Relaxed point defects in Be3As2 (I-42d)

Each is one defect in a periodic cell, named by the atoms that it adds and removes. Nearby atoms may have rearranged, and its site needn't be the most stable one. Unless it was free, the lattice is the bulk crystal's, which may come from another functional.

One As vacancy (As19Be30, charge +3), loosely relaxed in r2SCAN:
49
Lattice="7.9659 2.6553 -5.233 -2.6553 7.9659 -5.233 7.9659 2.6553 5.233" pbc="T T T"
Be 5.385 7.872 -7.842
Be 5.019 10.347 -7.536
As 6.679 9.322 -6.583
As 4.013 6.601 -6.546
As 1.347 9.292 -6.516
Be 7.668 5.59 -5.572
Be 0.277 7.711 -5.442
Be 5.305 7.998 -5.281
Be 2.705 5.334 -5.178
Be 2.742 7.957 -5.229
Be 7.994 8.034 -5.204
Be 7.978 10.651 -5.223
As 6.627 6.637 -3.964
As 4.002 3.956 -3.909
As 1.365 6.676 -3.874
As 4.035 9.327 -3.935
As 9.323 9.327 -3.944
As 11.96 11.918 -3.899
Be 13.273 7.93 -2.655
Be 7.999 8.003 -2.702
Be 7.996 10.661 -2.67
Be 2.663 2.641 -2.625
Be 0.007 5.324 -2.636
Be 2.674 5.273 -2.629
Be 5.265 5.306 -2.626
Be 2.711 8.025 -2.626
Be 5.379 10.624 -2.637
Be 10.631 10.573 -2.583
Be 10.845 5.573 -2.403
Be 7.697 5.669 -2.324
As 1.332 3.977 -1.302
As 6.658 4.029 -1.328
As 11.931 4.003 -1.337
As 14.628 6.579 -1.291
As 3.981 6.651 -1.321
As 9.314 6.69 -1.306
As 6.696 9.257 -1.29
Be 5.023 10.229 -0.314
Be 5.321 2.651 0.035
Be 2.63 5.349 -0.038
Be 8.018 5.295 0.013
Be 10.624 5.303 0.05
Be 13.256 5.312 0.022
Be 5.267 5.357 0.024
Be 5.359 7.875 0.052
As 3.948 3.97 1.253
As 9.302 3.984 1.305
As 6.69 6.571 1.33
Be 5.293 2.642 2.539

One As vacancy (As19Be30, charge -3), loosely relaxed in r2SCAN:
49
Lattice="7.9659 2.6553 -5.233 -2.6553 7.9659 -5.233 7.9659 2.6553 5.233" pbc="T T T"
Be 5.18 8.066 -7.867
As 6.643 9.365 -6.674
As 3.947 6.64 -6.562
As 1.256 9.248 -6.5
Be 5.313 7.941 -5.294
Be 7.893 7.969 -5.288
Be 2.608 7.887 -5.209
Be 10.614 7.951 -5.226
Be 7.91 10.607 -5.208
Be -0.236 8.034 -5.133
Be 7.806 3.095 -4.786
Be 9.322 4.675 -4.635
As 3.952 9.275 -3.985
As 11.898 11.942 -4.03
As 3.989 3.962 -3.932
As 1.285 6.591 -3.873
As 6.64 6.723 -3.872
As 9.256 9.303 -3.94
Be 9.343 3.363 -3.251
Be 7.81 4.909 -3.13
Be 2.646 2.633 -2.654
Be 10.345 5.297 -2.716
Be 2.589 7.983 -2.651
Be 5.277 5.406 -2.608
Be 13.283 7.938 -2.575
Be 7.892 8.039 -2.57
Be 7.888 10.54 -2.576
Be 5.238 10.59 -2.573
Be 10.607 10.671 -2.628
Be 2.679 5.124 -2.512
Be 0.002 5.213 -2.517
As 11.745 3.971 -1.405
As 6.621 4.068 -1.341
As 14.538 6.571 -1.301
As 3.878 6.661 -1.313
As 9.238 6.711 -1.285
As 6.558 9.302 -1.29
As 1.343 3.809 -1.138
Be 5.323 2.684 -0.067
Be 13.18 5.228 -0.092
Be 5.352 5.386 -0.071
Be 10.535 5.386 -0.055
Be 7.905 5.385 -0.042
Be 10.572 7.935 0.022
Be 5.267 7.981 0.006
As 4 3.971 1.296
As 9.244 3.984 1.302
As 6.589 6.659 1.376
Be 5.311 2.587 2.671

One As vacancy (As19Be30, charge -1), loosely relaxed in r2SCAN:
49
Lattice="7.9659 2.6553 -5.233 -2.6553 7.9659 -5.233 7.9659 2.6553 5.233" pbc="T T T"
Be 5.227 7.993 -7.872
As 3.971 6.631 -6.555
As 6.624 9.332 -6.623
Be 5.343 7.945 -5.287
Be 7.923 7.957 -5.274
Be 7.952 10.642 -5.251
Be 2.63 5.375 -5.153
Be -0.226 7.942 -5.249
Be 2.63 7.923 -5.23
Be 9.045 4.598 -4.374
As 6.747 6.545 -3.982
As 3.991 9.265 -4
As 9.291 9.312 -3.963
As 11.916 12.013 -3.975
As 3.971 4.002 -3.911
As 1.242 6.68 -3.899
Be 8.003 2.762 -2.819
Be 5.341 5.384 -2.653
Be 10.375 5.405 -2.684
Be 2.598 8.015 -2.664
Be 7.953 7.962 -2.671
Be 2.626 2.682 -2.642
Be 8.159 5.454 -2.617
Be 13.304 7.937 -2.618
Be 7.955 10.607 -2.644
Be 10.577 10.628 -2.573
Be 0.005 5.245 -2.548
Be 2.599 5.212 -2.54
As 11.772 4.009 -1.451
As 6.698 4.036 -1.384
As 3.967 6.675 -1.366
As 6.562 9.261 -1.391
As 14.566 6.602 -1.303
As 3.86 1.326 -1.228
As 1.334 3.882 -1.179
As 9.282 6.779 -1.208
Be 2.699 5.313 -0.059
Be 13.177 5.306 -0.118
Be 0.109 0.118 -0.023
Be 5.345 2.655 -0.037
Be 5.298 5.368 -0.046
Be 7.964 5.366 -0.024
Be 10.624 5.352 -0.03
Be 5.273 7.984 0.004
As 4.017 3.957 1.271
As 9.277 3.999 1.288
As 6.611 6.656 1.319
Be 5.389 2.608 2.631
Be 7.89 2.659 2.6

One As vacancy (As19Be30, charge +2, atomic moments summing to 0.4 μB), relaxed in r2SCAN:
49
Lattice="7.9659 2.6553 -5.233 -2.6553 7.9659 -5.233 7.9659 2.6553 5.233" pbc="T T T"
Be 5.339 7.913 -7.859
Be 5.166 10.531 -7.777
As 3.985 6.622 -6.555
As 6.646 9.333 -6.602
Be 0.191 7.752 -5.384
Be 7.834 5.405 -5.299
Be 5.302 7.993 -5.302
Be 2.704 5.3 -5.207
Be 2.709 7.97 -5.223
Be 7.966 8.021 -5.241
Be 7.961 10.636 -5.218
As 4.001 3.954 -3.918
As 1.361 6.627 -3.898
As 6.627 6.671 -3.92
As 4.04 9.311 -3.926
As 9.303 9.315 -3.933
As 11.937 11.93 -3.931
Be 7.983 7.993 -2.651
Be 7.969 10.632 -2.652
Be 2.646 2.652 -2.631
Be 2.674 5.236 -2.597
Be 0.001 5.305 -2.603
Be 5.284 5.326 -2.612
Be 7.874 5.394 -2.582
Be 2.703 7.994 -2.642
Be 13.295 7.971 -2.645
Be 10.598 10.607 -2.568
Be 10.789 5.513 -2.473
As 11.909 3.982 -1.359
As 3.952 1.333 -1.256
As 1.314 3.949 -1.263
As 6.644 3.998 -1.343
As 3.965 6.644 -1.311
As 9.28 6.638 -1.34
As 14.613 6.632 -1.284
As 6.636 9.301 -1.273
Be 5.192 10.528 -0.063
Be 5.343 2.633 0.017
Be 2.639 5.325 -0.019
Be 7.98 5.289 -0.029
Be 10.61 5.313 0.03
Be 13.265 5.299 -0.02
Be 5.309 5.371 -0.004
Be 5.328 7.923 0.032
As 3.998 3.973 1.266
As 9.289 3.987 1.302
As 6.684 6.607 1.312
Be 5.316 2.629 2.582
Be 7.995 2.684 2.637

One As vacancy (As19Be30, charge -2, atomic moments summing to 0.5 μB), relaxed in r2SCAN:
49
Lattice="7.9659 2.6553 -5.233 -2.6553 7.9659 -5.233 7.9659 2.6553 5.233" pbc="T T T"
Be 5.211 8 -7.872
As 3.967 6.636 -6.553
As 6.608 9.338 -6.621
Be 7.928 7.843 -5.275
Be 5.362 7.917 -5.257
Be -0.159 8.001 -5.335
Be 2.611 7.998 -5.291
Be 7.927 10.638 -5.257
Be 2.614 5.354 -5.202
As 1.257 6.73 -3.986
As 3.979 9.28 -3.999
As 9.258 9.308 -3.974
As 11.884 11.998 -3.98
As 3.96 4.02 -3.934
As 6.716 6.585 -3.926
Be 9.431 3.917 -3.836
Be 2.602 2.704 -2.665
Be 7.868 2.752 -2.734
Be 8.159 5.224 -2.729
Be 2.595 8.034 -2.686
Be 7.912 7.976 -2.669
Be 0.019 5.358 -2.629
Be 2.572 5.372 -2.642
Be 5.308 5.412 -2.642
Be 10.424 5.397 -2.632
Be 13.332 7.947 -2.59
Be 7.939 10.617 -2.644
Be 10.591 10.626 -2.621
As 1.352 4.037 -1.361
As 11.8 4.014 -1.417
As 3.962 6.729 -1.357
As 6.563 9.283 -1.413
As 3.919 1.357 -1.338
As 6.594 4.045 -1.336
As 14.63 6.609 -1.267
As 9.227 6.735 -1.26
Be 13.197 5.341 -0.103
Be 2.674 5.356 -0.089
Be 5.299 2.671 -0.01
Be 5.238 5.372 -0.025
Be 7.918 5.364 -0.038
Be 10.596 5.385 -0.039
Be 5.276 8.023 -0.014
Be 0.21 0.073 0.11
As 3.986 3.978 1.305
As 9.26 4.006 1.266
As 6.595 6.678 1.308
Be 7.9 2.672 2.596
Be 5.415 2.645 2.661

One As vacancy (As19Be30, charge -4, atomic moments summing to 0.5 μB), loosely relaxed in r2SCAN:
49
Lattice="7.9659 2.6553 -5.233 -2.6553 7.9659 -5.233 7.9659 2.6553 5.233" pbc="T T T"
Be 5.169 8.105 -7.856
As 6.622 9.268 -6.561
As 3.95 6.626 -6.547
As 1.294 9.249 -6.541
Be 7.82 7.861 -5.271
Be 2.605 5.279 -5.185
Be 2.587 7.889 -5.221
Be 5.356 7.86 -5.241
Be 10.604 7.965 -5.241
Be -0.267 8.129 -5.187
Be 7.876 10.6 -5.224
Be 8.002 3.069 -4.826
Be 9.338 4.783 -4.709
As 3.943 9.249 -3.971
As 11.899 11.956 -4.032
As 3.987 3.957 -3.915
As 1.271 6.602 -3.868
As 9.232 9.29 -3.946
As 6.641 6.653 -3.8
Be 9.456 3.469 -3.352
Be 7.819 4.796 -3.169
Be 2.644 2.628 -2.652
Be 10.338 5.342 -2.732
Be 10.631 10.655 -2.651
Be 5.272 5.368 -2.564
Be 13.279 7.931 -2.587
Be 2.579 7.977 -2.636
Be 7.89 8.028 -2.554
Be 7.893 10.544 -2.582
Be 0.001 5.237 -2.501
Be 2.649 5.203 -2.548
As 11.72 3.977 -1.411
As 6.618 4.044 -1.313
As 14.511 6.569 -1.296
As 3.89 6.67 -1.298
As 9.24 6.722 -1.266
As 6.534 9.327 -1.295
As 1.355 3.853 -1.188
Be 5.326 2.671 -0.059
Be 13.171 5.224 -0.089
Be 5.346 5.359 -0.042
Be 7.897 5.393 -0.042
Be 10.54 5.392 -0.04
Be 5.261 7.991 0.02
As 4 3.98 1.286
As 9.233 3.986 1.309
As 6.588 6.675 1.375
Be 5.296 2.597 2.662
Be 7.859 2.635 2.655

One interstitial As atom (As21Be30, charge +1), loosely relaxed in r2SCAN:
51
Lattice="7.9659 2.6553 -5.233 -2.6553 7.9659 -5.233 7.9659 2.6553 5.233" pbc="T T T"
Be 5.363 7.938 -7.854
Be 5.041 10.418 -7.748
As 6.656 9.349 -6.593
As 3.996 6.623 -6.545
As 9.361 11.922 -6.501
Be 7.672 5.52 -5.353
Be 0.299 7.618 -5.336
Be 10.555 8.005 -5.264
Be 5.24 8.105 -5.28
Be 13.029 13.079 -5.327
Be 2.772 7.953 -5.218
Be 7.86 7.95 -5.229
Be 7.917 10.658 -5.225
As 6.417 6.754 -3.951
As 4.03 3.828 -3.908
As 8.465 3.995 -3.943
As 1.56 6.49 -3.911
As 9.189 9.28 -3.934
As 3.951 9.394 -3.909
As 11.83 11.756 -3.912
Be 7.859 7.963 -2.666
Be 13.35 8.091 -2.684
Be 2.604 2.611 -2.619
Be 2.79 5.171 -2.581
Be 5.252 5.289 -2.616
Be 0.077 5.376 -2.606
Be 2.741 7.967 -2.628
Be 10.566 10.461 -2.619
Be 7.907 10.658 -2.616
Be 7.706 5.503 -2.541
Be 10.852 5.551 -2.525
As 9.31 6.643 -1.372
As 4.032 1.348 -1.322
As 1.305 3.967 -1.283
As 6.588 4 -1.277
As 3.982 6.633 -1.292
As 14.56 6.639 -1.347
As 6.656 9.283 -1.258
Be 7.996 5.308 -0.048
Be 10.567 5.262 -0.02
Be 13.32 5.282 0.011
Be 10.749 7.832 0.007
Be 5.253 2.798 0.074
Be 5.409 5.415 0.054
Be 5.337 7.91 0.053
As 2.765 1.28 1.262
As 9.244 3.985 1.302
As 4.007 4.216 1.308
As 6.776 6.7 1.309
Be 5.256 2.793 2.569
Be 7.981 2.68 2.653

One interstitial As atom (As21Be30, charge +3), loosely relaxed in r2SCAN:
51
Lattice="7.9659 2.6553 -5.233 -2.6553 7.9659 -5.233 7.9659 2.6553 5.233" pbc="T T T"
Be 5.297 7.992 -7.878
Be 5.217 10.547 -7.784
As 4.035 6.585 -6.567
As 1.339 9.265 -6.637
As 6.653 9.3 -6.571
Be -0.048 7.742 -5.469
Be 2.767 7.838 -5.337
Be 5.319 7.994 -5.281
Be 10.56 8.002 -5.264
Be 7.924 5.417 -5.245
Be 7.913 7.944 -5.229
Be 7.91 10.624 -5.216
As 1.247 6.588 -3.961
As 3.908 3.977 -3.928
As 9.063 4.019 -3.883
As 6.547 6.637 -3.941
As 3.947 9.269 -3.939
As 9.23 9.288 -3.927
As 11.859 11.95 -3.91
Be 2.57 2.629 -2.664
Be 7.898 7.959 -2.683
Be 7.84 10.599 -2.676
Be -0.034 5.262 -2.589
Be 5.25 5.303 -2.607
Be 2.656 7.94 -2.606
Be 13.333 7.967 -2.596
Be 10.646 10.491 -2.643
Be 2.656 5.274 -2.544
Be 7.845 5.467 -2.512
Be 10.511 5.514 -2.426
As 6.516 9.213 -1.387
As 1.323 3.959 -1.301
As 6.594 3.988 -1.317
As 3.941 6.646 -1.304
As 14.652 6.684 -1.28
As 11.955 4.024 -1.227
As 9.186 6.738 -1.23
Be 5.302 2.714 0.009
Be 5.283 5.314 -0.04
Be 7.899 5.321 -0.003
Be 10.485 5.339 0.037
Be 13.31 5.429 0.019
Be 5.225 7.957 0.043
Be 10.653 7.981 -0.03
Be 5.236 10.495 -0.045
As 3.539 1.311 1.302
As 9.204 3.964 1.273
As 6.59 6.637 1.299
As 3.932 4.046 1.356
Be 7.931 2.681 2.614
Be 5.416 2.773 2.698

One interstitial As atom (As21Be30, charge -1), loosely relaxed in r2SCAN:
51
Lattice="7.9659 2.6553 -5.233 -2.6553 7.9659 -5.233 7.9659 2.6553 5.233" pbc="T T T"
Be 5.441 7.904 -7.779
As 3.967 6.601 -6.567
As 1.413 9.294 -6.588
As 6.675 9.241 -6.474
As 9.509 11.917 -6.327
Be 7.487 5.738 -5.733
Be 13.033 13.16 -5.364
Be 0.232 7.899 -5.267
Be 2.687 7.955 -5.262
Be 5.173 8.049 -5.267
Be 10.555 7.992 -5.273
Be 7.998 7.944 -5.188
Be 7.986 10.615 -5.193
As 8.284 4.368 -4.338
As 6.422 6.809 -3.965
As 4.058 3.879 -3.902
As 1.494 6.528 -3.94
As 9.288 9.284 -3.889
As 3.922 9.356 -3.909
As 12.054 11.894 -3.815
As 10.217 3.587 -3.478
Be 8.148 2.747 -2.684
Be 7.907 7.975 -2.662
Be 13.208 8.001 -2.743
Be 2.672 2.611 -2.616
Be 2.786 5.292 -2.644
Be 5.306 5.283 -2.57
Be 0.066 5.358 -2.615
Be 7.632 5.41 -2.56
Be 2.702 7.959 -2.603
Be 5.331 10.618 -2.599
Be 10.658 10.596 -2.628
Be 7.969 10.654 -2.591
Be 10.831 5.318 -2.423
As 14.465 6.585 -1.469
As 1.369 4.005 -1.373
As 9.299 6.575 -1.351
As 4.023 6.637 -1.26
As 6.644 3.937 -1.243
As 6.702 9.317 -1.241
Be 5.233 2.728 0.034
Be 7.987 5.287 -0.01
Be 10.616 5.251 -0.007
Be 10.703 7.835 0.011
Be 5.361 5.304 0.07
Be 13.413 5.283 0.114
Be 5.378 7.957 0.07
As 9.291 3.964 1.314
As 3.873 4.052 1.252
As 6.719 6.635 1.319
Be 5.126 2.685 2.5

One interstitial As atom (As21Be30, charge -3), loosely relaxed in r2SCAN:
51
Lattice="7.9659 2.6553 -5.233 -2.6553 7.9659 -5.233 7.9659 2.6553 5.233" pbc="T T T"
Be 5.337 7.897 -7.777
Be 5.467 10.471 -7.813
As 3.959 6.62 -6.426
As 6.681 9.162 -6.444
As 10.046 10.211 -5.731
Be 8.782 8.515 -5.535
Be 2.648 5.281 -5.176
Be 8.101 5.397 -5.244
Be 0.006 8.001 -5.198
Be 2.603 7.983 -5.181
Be 7.691 2.716 -5.096
Be 5.339 7.902 -5.144
Be 8.033 10.383 -4.823
As 4.036 3.892 -3.952
As 6.716 6.534 -3.951
As 9.281 3.96 -3.916
As 1.292 6.622 -3.925
As 11.906 11.832 -3.856
As 3.94 9.278 -3.836
As 9.048 8.989 -3.329
Be 10.342 5.742 -2.834
Be 2.721 2.619 -2.652
Be 5.64 5.053 -2.722
Be 2.826 5.351 -2.733
Be 0.003 5.242 -2.61
Be 7.98 5.332 -2.577
Be 13.197 8.042 -2.612
Be 2.333 8.16 -2.589
Be 10.505 10.532 -2.511
Be 7.836 10.537 -2.415
Be 7.598 7.831 -2.278
As 11.751 4.546 -1.718
As 4.443 6.567 -1.724
As 1.454 3.986 -1.406
As 6.794 3.774 -1.261
As 14.649 6.8 -1.334
As 3.977 1.356 -1.242
As 9.155 6.653 -1.139
As 6.44 9.4 -1.102
Be 2.972 5.503 -0.441
Be 5.378 5.265 -0.251
Be 13.21 5.458 -0.225
Be 10.622 5.173 0.047
Be 5.22 7.845 0.044
Be 5.289 2.687 0.076
Be 8.001 5.16 0.06
As 3.93 4.196 1.189
As 6.628 6.57 1.321
As 9.329 3.897 1.367
Be 5.374 2.961 2.472
Be 7.902 2.682 2.691

One interstitial As atom (As21Be30, charge +2, atomic moments summing to 0.6 μB), loosely relaxed in r2SCAN:
51
Lattice="7.9659 2.6553 -5.233 -2.6553 7.9659 -5.233 7.9659 2.6553 5.233" pbc="T T T"
Be 5.334 7.968 -7.855
Be 5.105 10.475 -7.735
As 1.367 9.294 -6.608
As 6.659 9.328 -6.573
As 4.016 6.598 -6.55
As 9.344 11.957 -6.461
Be 0.246 7.569 -5.486
Be 7.771 5.459 -5.321
Be 2.783 7.898 -5.255
Be 10.551 8.019 -5.267
Be 5.274 8.061 -5.273
Be 7.876 7.934 -5.225
Be 7.906 10.658 -5.218
As 6.466 6.68 -3.959
As 3.973 3.891 -3.912
As 8.7 3.987 -3.919
As 1.438 6.546 -3.9
As 9.194 9.285 -3.933
As 3.93 9.352 -3.929
As 11.839 11.852 -3.897
Be 7.871 7.94 -2.691
Be 13.356 8.049 -2.653
Be 7.856 10.641 -2.66
Be 2.576 2.615 -2.644
Be 0.03 5.328 -2.592
Be 5.247 5.301 -2.601
Be 2.696 7.988 -2.614
Be 10.611 10.445 -2.638
Be 2.743 5.201 -2.546
Be 7.772 5.473 -2.534
Be 10.814 5.602 -2.409
As 1.314 3.961 -1.287
As 6.578 4.005 -1.281
As 14.593 6.646 -1.337
As 3.96 6.654 -1.298
As 9.264 6.687 -1.309
As 6.598 9.237 -1.331
Be 5.14 10.46 -0.087
Be 7.95 5.324 -0.028
Be 10.524 5.281 0.019
Be 5.355 5.401 0.02
Be 13.328 5.355 0.027
Be 10.705 7.893 -0.005
Be 5.249 2.758 0.057
Be 5.286 7.939 0.056
As 3.064 1.286 1.233
As 9.205 3.981 1.29
As 3.971 4.166 1.323
As 6.703 6.694 1.306
Be 7.955 2.662 2.623
Be 5.294 2.775 2.607

One interstitial As atom (As21Be30, charge -2, atomic moments summing to 0.5 μB), loosely relaxed in r2SCAN:
51
Lattice="7.9659 2.6553 -5.233 -2.6553 7.9659 -5.233 7.9659 2.6553 5.233" pbc="T T T"
Be 5.292 7.87 -7.778
Be 5.432 10.542 -7.822
As 3.927 6.6 -6.458
As 6.624 9.193 -6.48
Be 8.663 8.573 -5.652
As 9.861 10.363 -5.639
Be 8.094 5.387 -5.238
Be 5.325 7.887 -5.184
Be 0.019 7.978 -5.201
Be 2.617 7.984 -5.188
Be 7.779 2.677 -5.142
Be 7.85 10.359 -4.81
As 4.032 3.905 -3.955
As 6.683 6.525 -3.962
As 9.297 3.959 -3.926
As 1.324 6.609 -3.914
As 3.998 9.269 -3.881
As 11.916 11.898 -3.841
As 9.055 8.991 -3.399
Be 10.376 5.625 -2.811
Be 5.553 5.128 -2.695
Be 2.819 5.305 -2.698
Be 2.719 2.661 -2.64
Be -0.002 5.272 -2.615
Be 7.944 5.293 -2.601
Be 2.566 8.005 -2.611
Be 13.21 8.021 -2.605
Be 10.5 10.54 -2.539
Be 7.865 10.582 -2.444
Be 7.652 7.761 -2.342
As 11.918 4.502 -1.716
As 4.35 6.62 -1.628
As 1.435 4.019 -1.361
As 3.973 1.35 -1.25
As 6.737 3.823 -1.256
As 14.675 6.786 -1.311
As 9.184 6.602 -1.168
As 6.518 9.342 -1.149
Be 2.885 5.534 -0.333
Be 5.346 5.305 -0.177
Be 13.297 5.434 -0.141
Be 10.663 5.165 0.002
Be 10.602 7.911 0.045
Be 5.292 2.669 0.06
Be 7.969 5.181 0.056
Be 5.25 7.911 0.084
As 3.939 4.147 1.217
As 6.628 6.592 1.338
As 9.303 3.959 1.393
Be 5.491 2.948 2.436
Be 7.936 2.661 2.703

One interstitial Be atom (As20Be31, charge +2), loosely relaxed in r2SCAN:
51
Lattice="7.9659 2.6553 -5.233 -2.6553 7.9659 -5.233 7.9659 2.6553 5.233" pbc="T T T"
Be 5.34 7.885 -7.81
As 3.999 6.609 -6.516
As 6.645 9.28 -6.545
As 9.313 11.929 -6.535
Be 7.949 7.92 -5.278
Be 2.675 5.302 -5.203
Be 7.985 5.298 -5.194
Be 2.662 7.949 -5.221
Be 0.021 7.953 -5.242
Be 5.323 7.962 -5.242
Be 7.919 10.608 -5.201
Be 10.634 10.592 -5.224
As 9.303 3.947 -3.908
As 3.995 3.975 -3.898
As 1.326 6.618 -3.931
As 6.656 6.638 -3.915
As 4.015 9.277 -3.925
As 9.313 9.28 -3.91
As 11.959 11.931 -3.914
Be 2.67 7.951 -2.697
Be 2.673 2.638 -2.619
Be 8.007 2.69 -2.562
Be 0.02 5.304 -2.592
Be 2.607 5.275 -2.638
Be 5.373 5.269 -2.648
Be 7.981 5.293 -2.605
Be 10.59 5.325 -2.646
Be 7.953 7.904 -2.568
Be 13.287 7.958 -2.616
Be 5.322 10.606 -2.593
Be 7.963 10.677 -2.573
Be 10.637 10.613 -2.512
As 3.998 1.333 -1.28
As 1.34 3.952 -1.3
As 6.635 3.975 -1.299
As 4.001 6.627 -1.298
As 9.327 6.62 -1.299
As 14.628 6.644 -1.298
As 6.665 9.281 -1.315
Be 5.323 2.64 0.034
Be 2.676 5.238 -0.01
Be 7.982 5.303 -0.016
Be 13.292 5.366 -0.01
Be 5.396 7.957 0.034
Be 5.342 10.624 -0.04
Be 5.349 5.267 0.068
Be 10.606 5.314 0.062
As 4 3.958 1.335
As 9.289 3.972 1.319
As 6.672 6.615 1.326
Be 5.396 2.657 2.601

As in place of one Be atom (As21Be29, charge +3), relaxed in r2SCAN:
50
Lattice="7.9659 2.6553 -5.233 -2.6553 7.9659 -5.233 7.9659 2.6553 5.233" pbc="T T T"
Be 5.372 7.733 -7.792
As 3.971 6.592 -6.516
As 6.689 9.189 -6.472
As 9.29 11.94 -6.538
Be 7.843 5.337 -5.266
Be 0.033 7.932 -5.275
Be 2.658 5.313 -5.181
Be 2.639 7.96 -5.218
Be 5.216 7.993 -5.242
Be 8.013 10.614 -5.198
Be 8.271 7.771 -5.008
As 9.344 4.078 -4.027
As 6.617 6.712 -3.971
As 11.904 11.853 -4.03
As 4.002 3.981 -3.915
As 1.316 6.637 -3.913
As 3.967 9.316 -3.93
As 9.378 9.315 -3.921
Be -0.01 5.308 -2.654
Be 5.321 5.328 -2.665
Be 2.689 2.641 -2.644
As 7.972 2.66 -2.605
Be 2.66 5.302 -2.636
Be 7.919 5.537 -2.57
Be 13.245 7.926 -2.629
Be 2.628 7.989 -2.641
Be 8.002 8.009 -2.632
Be 7.994 10.637 -2.636
Be 10.61 5.348 -2.539
Be 10.64 10.595 -2.538
As 14.587 6.647 -1.35
As 3.994 1.339 -1.304
As 1.294 3.95 -1.347
As 6.593 4.086 -1.255
As 4.017 6.669 -1.346
As 9.31 6.687 -1.282
As 6.666 9.285 -1.347
Be 5.298 10.607 -0.238
Be 2.655 5.316 -0.076
Be 5.275 2.67 0.033
Be 8.064 5.294 -0.012
Be 10.632 5.313 0.011
Be 13.255 5.355 -0.04
Be 5.438 7.943 -0.027
Be 4.996 5.516 0.238
As 3.904 3.958 1.303
As 9.314 3.962 1.299
As 6.667 6.56 1.274
Be 5.284 2.636 2.597
Be 7.971 2.659 2.585

As in place of one Be atom (As21Be29, charge +1), loosely relaxed in r2SCAN:
50
Lattice="7.9659 2.6553 -5.233 -2.6553 7.9659 -5.233 7.9659 2.6553 5.233" pbc="T T T"
Be 5.434 7.823 -7.731
As 1.379 9.261 -6.551
As 4.01 6.581 -6.519
As 6.833 9.079 -6.411
Be 7.89 5.32 -5.273
Be 0.02 7.932 -5.28
Be 2.66 5.311 -5.185
Be 2.678 7.929 -5.24
Be 5.3 7.941 -5.219
Be 7.998 10.618 -5.216
Be 8.171 7.759 -5.118
As 9.329 4.082 -4.055
As 11.922 11.858 -4.052
As 3.984 9.306 -3.953
As 4.004 3.971 -3.915
As 1.314 6.648 -3.92
As 6.623 6.632 -3.935
As 9.352 9.299 -3.928
Be 2.711 2.592 -2.652
Be 13.265 7.945 -2.665
Be 7.978 7.993 -2.662
Be 7.993 10.623 -2.655
Be 0.09 5.23 -2.596
Be 2.659 5.309 -2.646
Be 5.228 5.397 -2.585
Be 10.573 5.383 -2.569
Be 2.601 8.038 -2.65
Be 10.676 10.564 -2.566
As 7.974 2.666 -2.535
Be 7.861 5.438 -2.507
As 14.594 6.643 -1.357
As 6.65 9.292 -1.357
As 1.41 3.888 -1.339
As 11.897 4.023 -1.322
As 3.908 6.748 -1.33
As 9.266 6.698 -1.284
As 6.443 4.186 -1.182
Be 2.66 5.32 -0.063
Be 5.303 10.616 -0.147
Be 5.293 2.654 0.018
Be 7.981 5.339 0.011
Be 10.586 5.347 -0.006
Be 13.265 5.357 -0.045
Be 5.395 7.963 -0.03
Be 5.102 5.521 0.102
As 3.934 3.973 1.292
As 9.298 3.961 1.27
As 6.66 6.631 1.306
Be 5.289 2.648 2.575
Be 7.967 2.662 2.59

As in place of one Be atom (As21Be29, charge +2, atomic moments summing to 0.6 μB), loosely relaxed in r2SCAN:
50
Lattice="7.9659 2.6553 -5.233 -2.6553 7.9659 -5.233 7.9659 2.6553 5.233" pbc="T T T"
Be 5.403 7.779 -7.759
As 3.99 6.59 -6.518
As 1.363 9.282 -6.545
As 6.748 9.151 -6.445
Be 7.874 5.332 -5.266
Be 0.026 7.933 -5.277
Be 2.661 5.312 -5.182
Be 2.658 7.946 -5.228
Be 5.258 7.969 -5.229
Be 8.007 10.62 -5.203
Be 8.19 7.797 -5.09
As 9.326 4.069 -4.032
As 6.618 6.667 -3.952
As 11.92 11.864 -4.036
As 4.005 3.973 -3.913
As 1.314 6.644 -3.916
As 3.975 9.309 -3.938
As 9.361 9.306 -3.923
Be 13.255 7.94 -2.653
Be 7.989 7.997 -2.651
Be 2.698 2.618 -2.644
As 7.971 2.663 -2.579
Be 0.038 5.275 -2.619
Be 2.66 5.305 -2.641
Be 5.277 5.356 -2.617
Be 10.589 5.362 -2.558
Be 2.616 8.012 -2.643
Be 7.993 10.629 -2.643
Be 10.66 10.583 -2.557
Be 7.892 5.489 -2.535
As 14.591 6.648 -1.351
As 1.355 3.924 -1.339
As 11.916 4 -1.317
As 3.959 6.704 -1.335
As 9.29 6.691 -1.282
As 6.657 9.287 -1.35
As 6.532 4.121 -1.22
Be 5.3 10.613 -0.189
Be 2.657 5.318 -0.061
Be 5.283 2.658 0.029
Be 8.025 5.315 0.002
Be 10.611 5.328 0.005
Be 13.261 5.353 -0.044
Be 5.408 7.949 -0.027
Be 5.081 5.481 0.138
As 3.921 3.967 1.299
As 9.308 3.963 1.288
As 6.664 6.6 1.289
Be 5.287 2.644 2.588
Be 7.969 2.661 2.591
